Relaxed surfaces of PbS (Fm-3m)

Miller indices refer to the conventional cell with roughly a = 6.0 Å. A slab's termination, or an adsorbate's site, needn't be the most stable one. Unless it was free, the lattice is the bulk crystal's, which may come from another functional.

A (100) slab (5 Pb and 5 S atoms), relaxed in r2SCAN+rVV10:
10
Lattice="4.2115 0 0 0 4.2115 0 0 0 26.3318" pbc="T T F"
Pb 0 0 7.321
S 2.106 2.106 7.342
S 0 0 10.112
Pb 2.106 2.106 10.141
Pb 0 0 13.166
S 2.106 2.106 13.166
S 0 0 16.22
Pb 2.106 2.106 16.191
Pb 0 0 19.011
S 2.106 2.106 18.99

A (210) slab (12 Pb and 12 S atoms), relaxed in r2SCAN+rVV10:
24
Lattice="5.9559 0 0 -2.978 6.6589 0 0 0 29.0696" pbc="T T F"
Pb 0 0.041 7.41
S 0 6.652 7.402
Pb 2.978 2.49 8.511
S 0 2.484 8.577
Pb 0 5.329 9.769
S 2.978 5.431 9.825
S 2.978 1.395 11.037
Pb 0 1.349 11.188
Pb 2.978 4.001 12.568
S 0 3.963 12.667
Pb 0 6.626 13.893
S 2.978 6.606 13.946
S 2.978 2.716 15.123
Pb 0 2.696 15.176
S 0 5.359 16.403
Pb 2.978 5.321 16.502
Pb 2.978 1.314 17.881
S 0 1.269 18.032
S 2.978 3.891 19.244
Pb 0 3.994 19.301
S 2.978 0.18 20.493
Pb 0 0.174 20.559
Pb 2.978 2.622 21.659
S 0 2.67 21.668

A (110) slab (14 Pb and 14 S atoms), relaxed in r2SCAN+rVV10:
28
Lattice="5.9559 0 0 0 8.4229 0 0 0 29.1601" pbc="T T F"
Pb 0 8.404 7.424
S 2.978 8.417 7.418
S 0 1.933 9.268
Pb 2.978 1.957 9.273
S 0 6.437 9.328
Pb 2.978 6.397 9.257
S 2.978 8.37 11.233
Pb 0 4.252 11.407
Pb 0 8.4 11.381
S 2.978 4.252 11.591
S 0 6.21 13.433
Pb 2.978 2.15 13.543
Pb 2.978 6.231 13.544
S 0 2.181 13.576
Pb 0 0.087 15.616
S 2.978 4.136 15.584
Pb 0 4.168 15.617
S 2.978 0.108 15.727
S 0 2.065 17.569
Pb 2.978 2.065 17.753
Pb 2.978 6.34 17.779
S 0 6.37 17.927
S 2.978 8.303 19.832
Pb 0 4.36 19.887
S 2.978 4.385 19.892
Pb 0 8.343 19.903
S 0 6.323 21.743
Pb 2.978 6.337 21.736

A (311) slab (18 Pb and 18 S atoms), relaxed in r2SCAN+rVV10:
36
Lattice="7.2945 0 0 2.4315 8.0643 0 0 0 30.582" pbc="T T F"
Pb 2.636 8.046 7.54
S 2.347 1.354 8.25
S 3.611 5.649 8.257
Pb 4.896 3.037 9.069
Pb 5.991 6.984 9.052
S 6.141 0.432 9.906
S 7.263 4.341 9.968
Pb 2.41 5.821 10.741
Pb 1.245 1.895 10.764
S 3.765 3.297 11.512
S 4.97 7.283 11.589
Pb 4.894 0.721 12.64
Pb 6.123 4.764 12.56
S 7.262 2.186 13.608
S 8.465 6.27 13.617
Pb 2.442 3.685 14.432
Pb 3.635 7.688 14.416
S 3.647 1.1 15.291
S 4.863 5.132 15.291
Pb 7.284 6.578 16.15
Pb 6.091 2.576 16.166
S 0.033 0.013 16.974
S 1.261 3.994 16.965
Pb 2.4 1.479 17.942
Pb 3.603 5.499 18.022
S 4.756 2.981 18.992
S 5.961 6.967 19.07
Pb 6.049 0.304 19.818
Pb 7.316 4.443 19.841
S 2.463 5.923 20.614
S 1.154 1.768 20.676
Pb 3.735 3.28 21.53
Pb 4.83 7.226 21.513
S 4.948 0.846 22.332
S 6.115 4.614 22.325
Pb 7.09 2.217 23.042

A (210) slab (24 Pb and 24 S atoms), relaxed in r2SCAN+rVV10:
48
Lattice="5.9559 0 0 0 13.3178 0 0 0 30.4014" pbc="T T F"
Pb 0 13.271 7.317
S 2.978 13.256 7.446
S 0 2.339 8.542
Pb 2.978 2.447 8.513
Pb 0 9.319 8.564
S 2.978 9.342 8.692
S 0 11.832 9.653
Pb 0 5.32 9.766
Pb 2.978 11.859 9.794
S 2.978 5.374 9.948
S 0 7.963 10.905
Pb 2.978 7.967 11.045
S 2.978 1.516 11.103
Pb 0 1.382 11.161
S 0 4.062 12.153
Pb 2.978 4.083 12.355
Pb 0 10.616 12.647
S 2.978 10.612 12.806
Pb 0 6.689 13.914
S 0 13.154 13.912
Pb 2.978 13.251 13.864
S 2.978 6.685 14.082
S 0 9.281 15.081
Pb 0 2.692 15.182
Pb 2.978 9.294 15.22
S 2.978 2.705 15.32
S 0 5.301 16.32
Pb 2.978 5.297 16.487
Pb 0 12.053 16.538
S 2.978 12.15 16.49
S 0 1.374 17.596
Pb 2.978 1.37 17.755
Pb 0 7.903 18.047
S 2.978 7.925 18.249
Pb 2.978 10.604 19.241
S 0 10.471 19.299
Pb 0 4.019 19.356
S 2.978 4.023 19.497
S 0 6.612 20.453
Pb 0 0.127 20.607
Pb 2.978 6.666 20.635
S 2.978 0.154 20.748
S 0 2.644 21.71
Pb 2.978 2.667 21.837
Pb 0 9.539 21.889
S 2.978 9.647 21.86
S 0 12.048 22.955
Pb 2.978 12.033 23.085

A (111) slab (10 Pb and 10 S atoms), relaxed in r2SCAN+rVV10:
20
Lattice="4.2115 0 0 0 7.2945 0 0 0 31.6132" pbc="T T F"
Pb 0 7.133 7.587
S 2.106 1.064 8.883
S 0 4.95 9.032
Pb 0 2.404 10.709
Pb 2.106 5.988 10.652
S 0 0.066 12.413
S 2.106 3.568 12.356
Pb 2.106 1.191 14.088
Pb 0 4.851 14.108
S 0 2.431 15.807
S 2.106 6.079 15.807
Pb 0 0.012 17.505
Pb 2.106 3.672 17.525
S 0 4.797 19.2
S 2.106 1.295 19.257
Pb 0 2.459 20.904
Pb 2.106 6.169 20.961
S 0 7.208 22.581
S 2.106 3.799 22.731
Pb 0 5.025 24.026

A (100) slab (7 Pb and 7 S atoms), relaxed in r2SCAN+rVV10 with the first 6 atoms held:
14
Lattice="4.2115 0 0 0 4.2115 0 0 0 32.2877" pbc="T T F"
Pb 0 0 13.166
S 2.106 2.106 13.166
S 0 0 16.144
Pb 2.106 2.106 16.144
Pb 0 0 19.122
S 2.106 2.106 19.122
Pb 0 0 7.281
S 2.106 2.106 7.316
S 0 0 10.052
Pb 2.106 2.106 10.093
S 0 0 22.236
Pb 2.106 2.106 22.195
Pb 0 0 25.007
S 2.106 2.106 24.972
